Relaxed structures: Mn3AuN

In Mn3AuN, one N atom in 8 was replaced by C or As. All runs used one cell of 40 atoms, in which the atoms and the lattice relaxed.

Mn3AuN (Pm-3m), spin-polarized, not the ground state, relaxed in r2SCAN+rVV10:
{"group": "Pm-3m", "cell": {"a": 4.002}, "sites": [["Au", "1a", 0, 0, 0], ["Mn", "3c", 0, 0.5, 0.5], ["N", "1b", 0.5, 0.5, 0.5]]}

Mn3AuN (Pm-3m), spin-polarized, not the ground state, relaxed in HSE06:
{"group": "Pm-3m", "cell": {"a": 4.063}, "sites": [["Au", "1a", 0, 0, 0], ["Mn", "3c", 0, 0.5, 0.5], ["N", "1b", 0.5, 0.5, 0.5]]}

C substituting for N in Mn3AuN (Pm-3m), 1 in 8, spin-polarized, not the ground state, relaxed in r2SCAN:
{"group": "Pm-3m", "cell": {"a": 8.044}, "sites": [["Au", "8g", 0.2504, 0.2504, 0.2504], ["C", "1a", 0, 0, 0], ["Mn", "6e", 0, 0, 0.2491], ["Mn", "6f", 0.2501, 0.5, 0.5], ["Mn", "12h", 0, 0.2499, 0.5], ["N", "1b", 0.5, 0.5, 0.5], ["N", "3c", 0, 0.5, 0.5], ["N", "3d", 0, 0, 0.5]]}

C substituting for N in Mn3AuN (Pm-3m), 1 in 8, spin-polarized, not the ground state, relaxed in PBEsol:
{"group": "Pm-3m", "cell": {"a": 7.844}, "sites": [["Au", "8g", 0.2502, 0.2502, 0.2502], ["C", "1a", 0, 0, 0], ["Mn", "6e", 0, 0, 0.2497], ["Mn", "6f", 0.2498, 0.5, 0.5], ["Mn", "12h", 0, 0.2497, 0.5], ["N", "1b", 0.5, 0.5, 0.5], ["N", "3c", 0, 0.5, 0.5], ["N", "3d", 0, 0, 0.5]]}

C substituting for N in Mn3AuN (Pm-3m), 1 in 8, spin-polarized, not the ground state, relaxed in r2SCAN+rVV10:
{"group": "Pm-3m", "cell": {"a": 8.01}, "sites": [["Au", "8g", 0.2503, 0.2503, 0.2503], ["C", "1a", 0, 0, 0], ["Mn", "6e", 0, 0, 0.2492], ["Mn", "6f", 0.2501, 0.5, 0.5], ["Mn", "12h", 0, 0.2499, 0.5], ["N", "1b", 0.5, 0.5, 0.5], ["N", "3c", 0, 0.5, 0.5], ["N", "3d", 0, 0, 0.5]]}

C substituting for N in Mn3AuN (Pm-3m), 1 in 8, spin-polarized, not the ground state, relaxed in HSE06:
{"group": "Pm-3m", "cell": {"a": 8.14}, "sites": [["Au", "8g", 0.2503, 0.2503, 0.2503], ["C", "1a", 0, 0, 0], ["Mn", "6e", 0, 0, 0.2492], ["Mn", "6f", 0.2499, 0.5, 0.5], ["Mn", "12h", 0, 0.2498, 0.5], ["N", "1b", 0.5, 0.5, 0.5], ["N", "3c", 0, 0.5, 0.5], ["N", "3d", 0, 0, 0.5]]}

As substituting for N in Mn3AuN (Pm-3m), 1 in 8, spin-polarized, not the ground state, relaxed in r2SCAN:
{"group": "Pm-3m", "cell": {"a": 8.173}, "sites": [["As", "1a", 0, 0, 0], ["Au", "8g", 0.2506, 0.2506, 0.2506], ["Mn", "6e", 0, 0, 0.2723], ["Mn", "6f", 0.25, 0.5, 0.5], ["Mn", "12h", 0, 0.2525, 0.5], ["N", "1b", 0.5, 0.5, 0.5], ["N", "3c", 0, 0.5, 0.5], ["N", "3d", 0, 0, 0.5]]}

As substituting for N in Mn3AuN (Pm-3m), 1 in 8, spin-polarized, not the ground state, relaxed in PBEsol:
{"group": "Pm-3m", "cell": {"a": 7.966}, "sites": [["As", "1a", 0, 0, 0], ["Au", "8g", 0.25, 0.25, 0.25], ["Mn", "6e", 0, 0, 0.2744], ["Mn", "6f", 0.2506, 0.5, 0.5], ["Mn", "12h", 0, 0.2532, 0.5], ["N", "1b", 0.5, 0.5, 0.5], ["N", "3c", 0, 0.5, 0.5], ["N", "3d", 0, 0, 0.5]]}

As substituting for N in Mn3AuN (Pm-3m), 1 in 8, spin-polarized, not the ground state, relaxed in r2SCAN+rVV10:
{"group": "Pm-3m", "cell": {"a": 8.14}, "sites": [["As", "1a", 0, 0, 0], ["Au", "8g", 0.2505, 0.2505, 0.2505], ["Mn", "6e", 0, 0, 0.2722], ["Mn", "6f", 0.25, 0.5, 0.5], ["Mn", "12h", 0, 0.2524, 0.5], ["N", "1b", 0.5, 0.5, 0.5], ["N", "3c", 0, 0.5, 0.5], ["N", "3d", 0, 0, 0.5]]}
